Relaxed structures from a DFT study of Sc in place of Ga paired with a vacancy of N at the 180° domain wall on (21-30) in wurtzite GaN

They can include metastable forms and reference structures, such as a clean host or a free molecule. Learned potentials proposed many of the starting structures, and made any amorphous part.

The defect with the wall at one place (Ga107N107Sc, charge +1), relaxed in r2SCAN+rVV10:
215
Lattice="10.3488 0 0 0 8.4054 0 -0.0001 2.9988 28.1843" pbc="T T T"
N 2.779 0.244 0.393
N 7.952 0.245 0.394
Ga 4.754 0.262 0.406
Ga 9.928 0.263 0.409
N 0.191 2.033 0.747
N 5.365 2.033 0.744
Ga 2.167 2.013 0.752
Ga 7.341 2.014 0.751
N 2.773 5.657 1.444
N 7.947 5.658 1.445
Ga 4.753 5.663 1.458
Ga 9.926 5.663 1.463
Ga 2.144 7.443 1.753
Ga 7.318 7.443 1.754
N 0.206 7.452 1.764
N 5.38 7.452 1.762
Ga 4.73 2.65 2.454
Ga 9.904 2.65 2.456
N 2.788 2.65 2.458
N 7.963 2.651 2.458
N 0.202 4.442 2.807
Ga 2.144 4.447 2.797
N 5.376 4.442 2.804
Ga 7.318 4.447 2.797
N 2.783 8.051 3.491
Ga 4.729 8.055 3.499
N 7.957 8.051 3.491
Ga 9.904 8.055 3.5
N 0.196 1.448 3.842
Ga 2.144 1.443 3.842
N 5.37 1.448 3.841
Ga 7.318 1.443 3.842
N 2.783 5.046 4.533
Ga 4.729 5.046 4.537
N 7.957 5.046 4.533
Ga 9.904 5.046 4.539
N 0.196 6.847 4.877
Ga 2.145 6.847 4.874
N 5.37 6.847 4.876
Ga 7.319 6.847 4.873
N 2.782 2.045 5.576
Ga 4.732 2.045 5.574
N 7.956 2.045 5.575
Ga 9.906 2.044 5.575
N 0.194 3.846 5.92
Ga 2.141 3.846 5.912
N 5.368 3.846 5.919
Ga 7.315 3.846 5.911
N 2.78 7.444 6.611
Ga 4.729 7.448 6.606
N 7.955 7.444 6.61
Ga 9.903 7.448 6.606
Ga 2.139 0.837 6.949
Ga 7.313 0.837 6.948
N 0.193 0.84 6.961
N 5.367 0.84 6.96
N 2.784 4.45 7.648
N 7.959 4.45 7.647
Ga 4.726 4.445 7.651
Ga 9.901 4.444 7.652
N 0.196 6.24 7.994
Ga 2.137 6.242 7.994
N 5.37 6.241 7.994
Ga 7.312 6.242 7.993
N 2.786 1.44 8.69
Ga 4.725 1.448 8.694
N 7.961 1.44 8.688
Ga 9.899 1.448 8.693
N 0.179 3.233 9.008
Ga 2.159 3.229 8.991
N 5.353 3.234 9.007
Ga 7.332 3.229 8.988
N 2.769 6.859 9.708
Ga 4.745 6.878 9.697
N 7.944 6.859 9.706
Ga 9.92 6.877 9.697
Ga 2.158 8.63 10.041
Ga 7.331 8.63 10.039
N 0.183 8.646 10.056
N 5.356 8.647 10.057
N 2.221 3.84 10.844
N 7.396 3.84 10.839
Ga 0.247 3.856 10.838
Ga 5.42 3.857 10.838
Ga 2.835 5.609 11.185
N 4.81 5.627 11.192
Ga 8.007 5.609 11.182
N 9.983 5.625 11.192
Ga 0.248 9.256 11.888
N 2.226 9.253 11.892
Ga 5.422 9.258 11.891
N 7.401 9.253 11.888
Ga 2.857 2.632 12.188
N 4.795 2.642 12.21
Ga 8.03 2.632 12.181
N 9.969 2.64 12.211
Ga 0.273 6.242 12.886
N 2.213 6.245 12.907
Ga 5.446 6.245 12.887
N 7.388 6.245 12.903
Ga 2.859 8.041 13.229
Ga 8.029 8.04 13.225
N 9.972 8.034 13.246
N 4.801 8.038 13.252
Ga 0.278 3.248 13.926
N 2.22 3.242 13.944
Ga 5.444 3.247 13.932
N 7.391 3.242 13.932
Ga 2.861 5.041 14.28
N 4.807 5.045 14.289
Ga 8.03 5.037 14.274
N 9.98 5.04 14.293
Ga 0.278 8.632 14.957
N 2.22 8.641 14.981
Ga 5.444 8.643 14.974
N 7.393 8.64 14.976
Ga 2.857 2.036 15.312
N 4.806 2.041 15.328
Ga 8.026 2.036 15.291
N 9.978 2.027 15.317
Ga 0.282 5.626 16.01
N 2.223 5.643 16.027
Ga 5.445 5.641 16.012
N 7.398 5.637 16.018
Ga 8.029 7.434 16.34
Ga 2.86 7.447 16.357
N 4.809 7.444 16.371
N 9.981 7.436 16.358
Ga 0.264 2.615 17.024
Ga 5.448 2.647 17.047
N 7.412 2.646 17.041
N 2.212 2.634 17.073
Ga 2.862 4.449 17.41
N 4.812 4.441 17.409
N 9.991 4.417 17.429
Ga 8.036 4.451 17.405
Ga 5.45 8.042 18.095
N 7.413 8.04 18.086
Ga 0.267 8.068 18.053
N 2.215 8.069 18.102
Ga 8.009 9.834 18.39
N 4.846 9.851 18.447
Ga 2.901 9.855 18.452
Ga 0.297 5.091 19.142
N 2.239 5.058 19.144
Ga 5.453 5.053 19.139
N 7.405 5.059 19.132
Ga 2.869 6.86 19.499
N 4.818 6.855 19.486
Ga 8.042 6.857 19.494
N 9.997 6.909 19.48
Sc 0.198 10.434 20.107
N 7.5 10.446 20.158
N 2.256 10.454 20.179
Ga 5.483 10.451 20.183
N 4.846 3.845 20.526
Ga 2.888 3.854 20.538
Ga 8.04 3.891 20.54
N 9.984 3.937 20.54
Ga 5.459 7.446 21.231
N 7.409 7.442 21.221
N 2.243 7.455 21.228
Ga 0.297 7.438 21.258
Ga 8.042 9.229 21.608
N 9.986 9.219 21.626
Ga 2.889 9.257 21.583
N 4.847 9.258 21.566
N 2.243 4.45 22.262
Ga 5.459 4.449 22.279
N 7.406 4.447 22.268
Ga 0.295 4.461 22.295
Ga 8.049 6.247 22.627
Ga 2.878 6.251 22.627
N 4.824 6.251 22.611
N 9.998 6.251 22.628
Ga 0.292 9.849 23.349
N 2.241 9.851 23.308
Ga 5.458 9.854 23.324
N 7.406 9.854 23.312
Ga 2.876 3.249 23.66
N 4.822 3.25 23.652
Ga 8.051 3.248 23.66
N 9.999 3.248 23.654
N 2.233 6.847 24.347
N 7.408 6.848 24.346
Ga 0.286 6.856 24.368
Ga 5.46 6.852 24.355
Ga 2.876 8.644 24.702
N 4.821 8.649 24.695
Ga 8.049 8.645 24.705
N 9.995 8.65 24.715
Ga 0.283 3.849 25.406
Ga 5.458 3.849 25.401
N 2.226 3.853 25.381
N 7.402 3.853 25.38
Ga 2.873 5.645 25.746
N 4.814 5.645 25.728
Ga 8.046 5.645 25.746
N 9.987 5.644 25.734
N 2.222 9.248 26.426
N 7.394 9.249 26.427
Ga 5.456 9.258 26.447
Ga 0.284 9.26 26.459
Ga 2.848 11.039 26.741
N 4.827 11.044 26.743
Ga 8.021 11.039 26.742
N 10.001 11.045 26.748
N 2.234 6.262 27.444
Ga 5.432 6.282 27.448
N 7.408 6.263 27.444
Ga 0.258 6.282 27.453
Ga 2.845 8.033 27.794
Ga 8.019 8.034 27.795
N 9.994 8.05 27.801
N 4.82 8.051 27.794

The defect with the wall at one place (Ga107N107Sc, charge +1), relaxed in r2SCAN+rVV10:
215
Lattice="10.3488 0 0 0 8.4054 0 -0.0001 2.9988 28.1843" pbc="T T T"
N 2.794 0.238 0.389
N 7.969 0.238 0.394
Ga 4.769 0.255 0.388
Ga 9.943 0.254 0.388
N 0.206 2.023 0.742
Ga 2.182 2.007 0.732
N 5.38 2.025 0.742
Ga 7.355 2.007 0.735
N 2.788 5.651 1.438
Ga 4.768 5.656 1.44
N 7.963 5.651 1.442
Ga 9.942 5.655 1.438
Ga 2.159 7.436 1.731
Ga 7.332 7.436 1.738
N 0.22 7.444 1.761
N 5.394 7.446 1.76
Ga 4.743 2.644 2.437
Ga 9.916 2.64 2.436
N 2.801 2.643 2.453
N 7.976 2.643 2.457
N 0.217 4.432 2.796
Ga 2.16 4.438 2.775
N 5.388 4.437 2.803
Ga 7.33 4.44 2.779
N 2.797 8.046 3.482
N 7.968 8.046 3.494
Ga 4.745 8.051 3.482
Ga 9.911 8.052 3.476
N 0.208 1.439 3.843
Ga 2.158 1.436 3.824
N 5.381 1.444 3.839
Ga 7.327 1.439 3.83
N 2.796 5.038 4.526
Ga 4.745 5.041 4.524
N 7.968 5.039 4.531
Ga 9.91 5.03 4.507
Ga 2.162 6.839 4.84
N 0.21 6.83 4.867
N 5.382 6.845 4.878
Ga 7.332 6.84 4.862
N 2.791 2.035 5.568
Ga 4.744 2.039 5.562
N 7.965 2.042 5.577
Ga 9.906 2.024 5.56
N 0.207 3.834 5.908
Ga 2.159 3.832 5.89
N 5.379 3.843 5.921
Ga 7.328 3.846 5.907
N 2.776 7.45 6.591
N 7.976 7.438 6.623
Ga 9.924 7.417 6.575
Ga 4.74 7.451 6.596
N 0.196 0.815 6.979
Ga 2.152 0.849 6.955
N 5.376 0.839 6.959
Ga 7.326 0.848 6.96
N 2.775 4.438 7.636
Ga 4.738 4.44 7.645
Ga 9.921 4.468 7.603
N 7.972 4.467 7.653
Ga 2.178 6.231 7.939
N 5.341 6.25 7.997
Ga 7.287 6.253 8.002
N 2.782 1.458 8.682
Ga 4.734 1.451 8.689
N 7.948 1.457 8.694
Ga 9.89 1.491 8.692
N 0.19 3.308 9.03
Ga 2.145 3.255 9.044
N 5.37 3.253 9.037
Ga 7.319 3.259 9.049
N 2.687 6.845 9.707
Sc 9.989 6.833 9.657
Ga 4.704 6.85 9.733
N 7.931 6.853 9.729
N 5.341 8.649 10.077
N 0.203 8.742 10.09
Ga 2.147 8.695 10.091
Ga 7.299 8.658 10.088
N 2.779 3.841 10.771
Ga 4.728 3.845 10.781
Ga 9.89 3.837 10.807
N 7.945 3.854 10.778
N 5.34 5.657 11.116
Ga 7.298 5.655 11.133
N 0.201 5.618 11.176
Ga 2.145 5.627 11.159
N 2.781 9.251 11.819
Ga 4.728 9.253 11.829
N 7.944 9.254 11.812
Ga 9.892 9.266 11.845
N 0.189 2.65 12.178
Ga 2.139 2.647 12.178
N 5.363 2.65 12.161
Ga 7.309 2.65 12.177
N 7.946 6.25 12.858
Ga 9.895 6.248 12.899
N 2.781 6.253 12.862
Ga 4.73 6.253 12.875
N 0.188 8.053 13.204
Ga 2.136 8.052 13.21
N 5.366 8.054 13.202
Ga 7.311 8.053 13.211
N 2.779 3.247 13.896
N 7.954 3.247 13.897
Ga 4.728 3.251 13.905
Ga 9.901 3.255 13.918
N 5.366 5.048 14.245
N 0.193 5.049 14.265
Ga 2.139 5.044 14.255
Ga 7.312 5.043 14.252
N 2.786 8.657 14.93
N 7.962 8.657 14.931
Ga 4.73 8.653 14.951
Ga 9.904 8.654 14.956
N 0.201 2.043 15.284
Ga 2.142 2.044 15.297
N 5.374 2.044 15.278
Ga 7.315 2.044 15.296
N 2.794 5.648 15.977
N 7.966 5.647 15.976
Ga 4.732 5.658 15.997
Ga 9.904 5.659 16.01
N 0.187 7.444 16.298
Ga 2.167 7.438 16.292
N 5.361 7.443 16.294
Ga 7.34 7.438 16.291
N 2.78 2.662 16.994
Ga 4.756 2.681 16.998
N 7.955 2.661 16.994
Ga 9.931 2.681 17.003
Ga 2.17 4.432 17.345
N 5.369 4.45 17.344
Ga 7.343 4.432 17.344
N 0.194 4.449 17.351
N 2.236 8.048 18.128
N 7.41 8.047 18.127
Ga 0.261 8.066 18.144
Ga 5.434 8.065 18.141
Ga 2.848 9.817 18.486
N 4.824 9.836 18.478
Ga 8.022 9.816 18.486
N 9.997 9.836 18.482
Ga 0.263 5.06 19.197
N 2.242 5.056 19.179
Ga 5.436 5.061 19.193
N 7.416 5.055 19.178
Ga 2.871 6.841 19.488
Ga 8.045 6.84 19.488
N 9.983 6.85 19.498
N 4.809 6.85 19.496
Ga 0.285 10.453 20.19
N 2.227 10.454 20.192
Ga 5.459 10.453 20.189
N 7.401 10.454 20.193
Ga 2.871 3.845 20.532
N 4.814 3.84 20.539
Ga 8.045 3.844 20.531
N 9.987 3.839 20.541
N 2.232 7.449 21.226
N 7.407 7.449 21.225
Ga 0.285 7.453 21.235
Ga 5.46 7.453 21.233
Ga 2.871 9.246 21.576
Ga 8.045 9.246 21.577
N 4.819 9.251 21.575
N 9.993 9.251 21.577
Ga 0.286 4.443 22.273
N 2.232 4.443 22.267
Ga 5.46 4.443 22.271
N 7.407 4.443 22.268
Ga 2.87 6.245 22.608
N 4.82 6.244 22.611
Ga 8.044 6.245 22.608
N 9.994 6.244 22.612
Ga 0.284 9.847 23.309
N 2.233 9.848 23.309
Ga 5.458 9.847 23.308
N 7.408 9.848 23.31
Ga 2.874 3.243 23.645
Ga 8.049 3.243 23.646
N 4.821 3.243 23.653
N 9.996 3.243 23.654
Ga 0.287 6.845 24.341
N 2.235 6.841 24.345
Ga 5.461 6.846 24.34
N 7.409 6.841 24.345
Ga 2.877 8.639 24.682
N 4.823 8.643 24.695
Ga 8.051 8.639 24.683
N 9.997 8.643 24.695
Ga 0.289 3.842 25.386
N 2.231 3.847 25.381
Ga 5.463 3.842 25.385
N 7.406 3.847 25.383
Ga 2.878 5.639 25.727
N 4.82 5.638 25.728
Ga 8.053 5.639 25.728
N 9.994 5.638 25.729
N 2.229 9.242 26.423
N 7.403 9.242 26.424
Ga 0.291 9.25 26.428
Ga 5.465 9.251 26.428
Ga 2.858 11.031 26.722
N 4.837 11.036 26.741
Ga 8.031 11.031 26.725
N 10.011 11.036 26.742
Ga 0.27 6.274 27.431
N 2.245 6.256 27.44
Ga 5.445 6.275 27.431
N 7.421 6.256 27.442
Ga 2.859 8.027 27.773
N 4.833 8.044 27.791
Ga 8.031 8.027 27.776
N 10.007 8.043 27.791

The defect with the wall at one place (Ga107N107Sc, charge +1), relaxed in r2SCAN+rVV10:
215
Lattice="10.3488 0 0 0 8.4054 0 -0.0001 2.9988 28.1843" pbc="T T T"
N 2.779 0.242 0.392
N 7.953 0.242 0.39
Ga 4.754 0.259 0.396
Ga 9.928 0.259 0.397
N 0.191 2.029 0.744
Ga 2.167 2.01 0.743
N 5.365 2.03 0.742
Ga 7.341 2.011 0.741
N 2.773 5.654 1.442
Ga 4.752 5.66 1.449
N 7.947 5.655 1.44
Ga 9.927 5.66 1.449
Ga 2.143 7.44 1.744
Ga 7.318 7.44 1.742
N 0.205 7.449 1.76
N 5.379 7.45 1.76
Ga 4.728 2.647 2.445
Ga 9.903 2.646 2.445
N 2.787 2.647 2.458
N 7.961 2.648 2.455
N 0.2 4.439 2.803
Ga 2.143 4.444 2.788
N 5.374 4.439 2.802
Ga 7.317 4.444 2.785
N 2.781 8.048 3.49
N 7.955 8.049 3.487
Ga 4.727 8.052 3.489
Ga 9.902 8.052 3.487
N 0.194 1.444 3.84
Ga 2.142 1.44 3.834
N 5.367 1.445 3.84
Ga 7.315 1.44 3.83
N 2.779 5.042 4.532
Ga 4.726 5.043 4.527
N 7.954 5.043 4.529
Ga 9.901 5.042 4.527
N 0.192 6.843 4.872
Ga 2.142 6.844 4.864
N 5.366 6.844 4.874
Ga 7.316 6.844 4.861
N 2.777 2.041 5.577
Ga 4.727 2.042 5.565
N 7.953 2.042 5.57
Ga 9.902 2.04 5.565
N 0.19 3.841 5.918
Ga 2.137 3.842 5.904
N 5.364 3.843 5.917
Ga 7.311 3.842 5.899
N 2.776 7.441 6.609
Ga 4.723 7.446 6.596
N 7.95 7.441 6.605
Ga 9.898 7.444 6.592
Ga 2.135 0.833 6.945
Ga 7.306 0.834 6.933
N 0.188 0.835 6.962
N 5.36 0.838 6.96
N 2.779 4.447 7.648
Ga 4.722 4.442 7.643
N 7.954 4.446 7.644
Ga 9.896 4.437 7.642
N 0.194 6.233 7.983
Ga 2.135 6.24 7.986
N 5.364 6.239 7.992
Ga 7.304 6.237 7.977
N 2.777 1.434 8.699
Ga 4.717 1.446 8.687
N 7.955 1.439 8.677
Ga 9.889 1.447 8.683
N 0.174 3.227 9.009
Ga 2.157 3.228 8.988
N 5.344 3.232 9.006
Ga 7.322 3.226 8.979
N 2.762 6.859 9.708
Ga 4.74 6.876 9.691
N 7.939 6.856 9.696
Ga 9.91 6.866 9.67
Ga 2.147 8.627 10.049
Ga 7.325 8.627 10.014
N 0.167 8.634 10.058
N 5.354 8.646 10.055
Ga 0.25 3.831 10.839
N 2.218 3.838 10.847
N 7.392 3.834 10.835
Ga 5.411 3.852 10.836
Ga 2.833 5.61 11.182
N 4.809 5.629 11.192
Ga 7.998 5.601 11.162
N 9.978 5.614 11.175
Ga 0.198 9.199 11.893
N 2.192 9.244 11.915
Ga 5.423 9.264 11.882
N 7.42 9.263 11.862
Ga 2.847 2.635 12.203
N 4.791 2.639 12.209
Ga 8.03 2.649 12.195
N 9.973 2.618 12.233
Ga 0.272 6.254 12.839
Ga 5.45 6.246 12.889
N 2.207 6.273 12.905
N 7.409 6.251 12.886
N 4.836 8.046 13.25
Ga 8.017 8.041 13.175
Ga 2.895 8.056 13.25
Ga 0.295 3.295 13.944
N 2.235 3.26 13.945
Ga 5.45 3.257 13.94
N 7.4 3.263 13.93
Ga 2.868 5.058 14.301
N 4.817 5.059 14.285
Ga 8.039 5.058 14.293
N 9.994 5.117 14.279
Sc 0.202 8.636 14.911
N 7.505 8.645 14.951
N 2.257 8.653 14.985
Ga 5.486 8.651 14.983
N 4.846 2.044 15.325
Ga 2.886 2.054 15.338
Ga 8.038 2.093 15.336
N 9.983 2.139 15.34
Ga 5.46 5.646 16.03
N 7.409 5.644 16.02
N 2.244 5.656 16.029
Ga 0.299 5.641 16.057
Ga 8.043 7.43 16.406
N 9.987 7.42 16.427
Ga 2.891 7.457 16.385
N 4.85 7.458 16.365
N 2.245 2.65 17.064
Ga 5.46 2.65 17.078
N 7.408 2.647 17.068
Ga 0.297 2.663 17.096
Ga 8.05 4.448 17.426
Ga 2.88 4.451 17.427
N 4.826 4.451 17.41
N 9.999 4.452 17.427
Ga 0.296 8.05 18.146
N 2.244 8.051 18.108
Ga 5.462 8.055 18.122
N 7.409 8.055 18.109
Ga 2.877 9.854 18.466
N 4.824 9.854 18.452
Ga 8.052 9.854 18.464
N 10.001 9.853 18.455
N 2.236 5.051 19.147
N 7.411 5.051 19.145
Ga 0.288 5.056 19.169
Ga 5.462 5.051 19.156
Ga 2.876 6.85 19.508
N 4.824 6.851 19.492
Ga 8.049 6.851 19.509
N 9.997 6.852 19.513
Ga 0.286 10.455 20.203
N 2.234 10.453 20.188
Ga 5.46 10.454 20.197
N 7.41 10.453 20.185
Ga 2.873 3.849 20.542
N 4.822 3.849 20.53
Ga 8.046 3.849 20.541
N 9.995 3.849 20.536
Ga 0.285 7.453 21.249
N 2.234 7.452 21.229
Ga 5.458 7.452 21.236
N 7.406 7.452 21.228
Ga 2.871 9.252 21.583
N 4.82 9.252 21.573
Ga 8.045 9.252 21.582
N 9.994 9.253 21.577
Ga 0.282 4.448 22.277
N 2.231 4.449 22.265
Ga 5.457 4.448 22.273
N 7.405 4.449 22.264
Ga 2.87 6.248 22.621
N 4.818 6.248 22.612
Ga 8.043 6.248 22.62
N 9.992 6.247 22.619
Ga 0.28 9.852 23.319
N 2.23 9.851 23.309
Ga 5.454 9.851 23.316
N 7.404 9.851 23.308
Ga 2.87 3.247 23.653
N 4.817 3.248 23.65
Ga 8.044 3.247 23.653
N 9.991 3.248 23.653
N 2.229 6.845 24.347
Ga 5.455 6.85 24.349
N 7.403 6.846 24.346
Ga 0.281 6.849 24.354
Ga 2.87 8.644 24.692
N 4.816 8.648 24.694
Ga 8.044 8.644 24.692
N 9.99 8.647 24.696
Ga 0.28 3.846 25.394
Ga 5.454 3.846 25.392
N 2.223 3.851 25.381
N 7.397 3.851 25.38
Ga 2.869 5.643 25.738
N 4.81 5.642 25.728
Ga 8.043 5.643 25.737
N 9.984 5.642 25.731
N 2.218 9.246 26.424
N 7.392 9.246 26.423
Ga 0.28 9.256 26.438
Ga 5.454 9.256 26.437
Ga 2.845 11.036 26.732
N 4.825 11.041 26.741
Ga 8.02 11.036 26.731
N 9.999 11.041 26.742
Ga 0.257 6.279 27.442
N 2.233 6.26 27.443
Ga 5.431 6.28 27.44
N 7.407 6.261 27.442
Ga 2.844 8.031 27.784
N 4.819 8.049 27.792
Ga 8.018 8.031 27.783
N 9.993 8.048 27.793

The defect with the wall at one place (Ga107N107Sc, charge +1), relaxed in r2SCAN+rVV10:
215
Lattice="10.3488 0 0 0 8.4054 0 -0.0001 2.9988 28.1843" pbc="T T T"
N 2.781 0.241 0.392
N 7.955 0.242 0.391
Ga 4.756 0.259 0.396
Ga 9.93 0.258 0.397
N 0.193 2.029 0.743
Ga 2.168 2.01 0.742
N 5.366 2.03 0.741
Ga 7.342 2.011 0.74
N 2.775 5.654 1.443
Ga 4.755 5.659 1.449
N 7.949 5.654 1.441
Ga 9.929 5.659 1.449
Ga 2.146 7.439 1.744
Ga 7.32 7.439 1.742
N 0.207 7.448 1.76
N 5.381 7.449 1.76
Ga 4.731 2.647 2.444
Ga 9.905 2.646 2.444
N 2.789 2.647 2.457
N 7.964 2.648 2.454
N 0.203 4.438 2.804
Ga 2.146 4.444 2.79
N 5.377 4.439 2.804
Ga 7.32 4.443 2.788
N 2.783 8.047 3.491
N 7.958 8.047 3.488
Ga 9.904 8.05 3.488
Ga 4.73 8.051 3.49
N 0.197 1.442 3.837
Ga 2.144 1.439 3.833
N 5.37 1.444 3.838
Ga 7.318 1.439 3.828
N 2.782 5.041 4.535
Ga 4.729 5.043 4.529
N 7.957 5.041 4.532
Ga 9.904 5.042 4.529
N 0.196 6.843 4.875
Ga 2.145 6.844 4.867
N 5.369 6.844 4.877
Ga 7.319 6.843 4.862
N 2.781 2.041 5.574
Ga 4.73 2.04 5.562
N 7.956 2.04 5.567
Ga 9.905 2.039 5.56
N 0.194 3.838 5.919
Ga 2.143 3.841 5.91
N 5.368 3.84 5.919
Ga 7.316 3.839 5.905
N 2.78 7.443 6.615
Ga 4.729 7.443 6.603
N 7.954 7.442 6.609
Ga 9.904 7.441 6.598
Ga 2.14 0.838 6.945
Ga 7.311 0.837 6.933
N 0.193 0.837 6.957
N 5.364 0.84 6.957
Ga 4.726 4.441 7.64
Ga 9.9 4.438 7.636
N 2.778 4.436 7.655
N 7.952 4.434 7.651
N 0.193 6.235 7.991
Ga 2.14 6.235 7.981
N 5.362 6.24 7.999
Ga 7.307 6.233 7.971
N 2.779 1.443 8.696
Ga 4.724 1.439 8.682
N 7.956 1.443 8.675
Ga 9.894 1.44 8.673
N 0.194 3.231 9.037
Ga 2.137 3.239 9.034
N 5.365 3.235 9.037
Ga 7.306 3.232 9.025
N 2.782 6.84 9.735
Ga 4.724 6.846 9.729
N 7.957 6.835 9.719
Ga 9.89 6.834 9.707
N 0.17 8.622 10.038
Ga 2.157 8.627 10.031
N 5.354 8.634 10.046
Ga 7.328 8.624 10.002
N 7.947 3.844 10.745
Ga 4.738 3.87 10.737
Ga 9.914 3.857 10.734
N 2.759 3.86 10.757
N 0.171 5.639 11.091
Ga 2.152 5.633 11.09
N 5.359 5.639 11.096
Ga 7.329 5.614 11.061
Ga 0.215 9.227 11.852
N 2.191 9.237 11.901
N 7.421 9.243 11.857
Ga 5.426 9.262 11.87
Ga 2.825 2.613 12.239
N 4.807 2.618 12.23
Ga 8 2.616 12.236
N 9.98 2.596 12.259
N 7.425 6.243 12.908
Ga 0.203 6.318 12.89
N 2.195 6.288 12.937
Ga 5.427 6.253 12.929
Ga 8.026 8.017 13.171
Ga 2.893 8.05 13.246
N 4.83 8.05 13.245
Ga 0.291 3.3 13.937
N 2.227 3.266 13.949
Ga 5.443 3.255 13.935
N 7.387 3.262 13.938
Ga 2.853 5.068 14.292
N 4.801 5.051 14.286
Ga 8.036 5.052 14.292
N 9.982 5.106 14.281
Sc 0.202 8.645 14.909
N 7.504 8.645 14.944
N 2.256 8.661 14.981
Ga 5.486 8.656 14.98
N 4.842 2.046 15.327
Ga 2.885 2.057 15.343
Ga 8.036 2.088 15.342
N 9.98 2.144 15.342
Ga 5.456 5.646 16.032
N 7.403 5.641 16.021
N 2.239 5.657 16.03
Ga 0.294 5.641 16.057
Ga 8.04 7.429 16.401
N 9.984 7.422 16.421
Ga 2.886 7.46 16.38
N 4.846 7.459 16.36
N 7.404 2.647 17.069
Ga 0.293 2.666 17.096
N 2.241 2.653 17.066
Ga 5.457 2.65 17.079
Ga 8.046 4.449 17.426
Ga 2.875 4.455 17.427
N 4.822 4.452 17.41
N 9.995 4.455 17.428
Ga 0.293 8.051 18.143
N 2.241 8.053 18.105
Ga 5.459 8.055 18.118
N 7.406 8.055 18.105
Ga 2.874 9.856 18.465
N 4.821 9.854 18.452
Ga 8.049 9.853 18.464
N 9.999 9.854 18.454
N 2.233 5.053 19.148
N 7.408 5.052 19.145
Ga 0.285 5.057 19.169
Ga 5.459 5.051 19.155
Ga 2.874 6.852 19.505
N 4.821 6.852 19.49
Ga 8.046 6.852 19.506
N 9.995 6.854 19.51
Ga 0.283 10.455 20.202
N 2.232 10.454 20.187
Ga 5.458 10.454 20.196
N 7.407 10.453 20.185
Ga 2.871 3.85 20.541
N 4.819 3.85 20.529
Ga 8.045 3.849 20.541
N 9.993 3.85 20.535
Ga 0.284 7.454 21.247
N 2.232 7.453 21.228
Ga 5.456 7.452 21.234
N 7.405 7.452 21.226
Ga 2.87 9.253 21.582
N 4.818 9.253 21.572
Ga 8.043 9.252 21.581
N 9.992 9.254 21.577
Ga 0.281 4.449 22.276
N 2.23 4.449 22.265
Ga 5.455 4.448 22.272
N 7.404 4.449 22.264
Ga 2.869 6.249 22.619
N 4.817 6.249 22.61
Ga 8.042 6.249 22.619
N 9.991 6.248 22.617
Ga 0.279 9.852 23.318
N 2.229 9.852 23.309
Ga 5.453 9.851 23.315
N 7.403 9.852 23.308
N 4.816 3.248 23.65
Ga 2.869 3.247 23.652
Ga 8.043 3.247 23.652
N 9.99 3.248 23.653
N 2.228 6.846 24.346
N 7.402 6.846 24.345
Ga 5.455 6.85 24.348
Ga 0.28 6.85 24.352
Ga 2.869 8.644 24.692
N 4.816 8.648 24.694
Ga 8.044 8.644 24.691
N 9.99 8.648 24.695
Ga 0.28 3.846 25.393
Ga 5.454 3.846 25.392
N 2.223 3.851 25.381
N 7.397 3.851 25.38
Ga 2.869 5.643 25.737
N 4.811 5.643 25.727
Ga 8.043 5.643 25.736
N 9.985 5.642 25.73
N 2.219 9.246 26.424
N 7.393 9.246 26.423
Ga 0.28 9.255 26.438
Ga 5.455 9.256 26.436
Ga 2.846 11.036 26.732
N 4.825 11.041 26.741
Ga 8.02 11.036 26.731
N 10 11.041 26.742
Ga 0.258 6.279 27.441
N 2.234 6.26 27.442
Ga 5.432 6.279 27.439
N 7.408 6.261 27.441
Ga 2.845 8.031 27.784
N 4.82 8.049 27.792
Ga 8.02 8.031 27.783
N 9.995 8.048 27.793
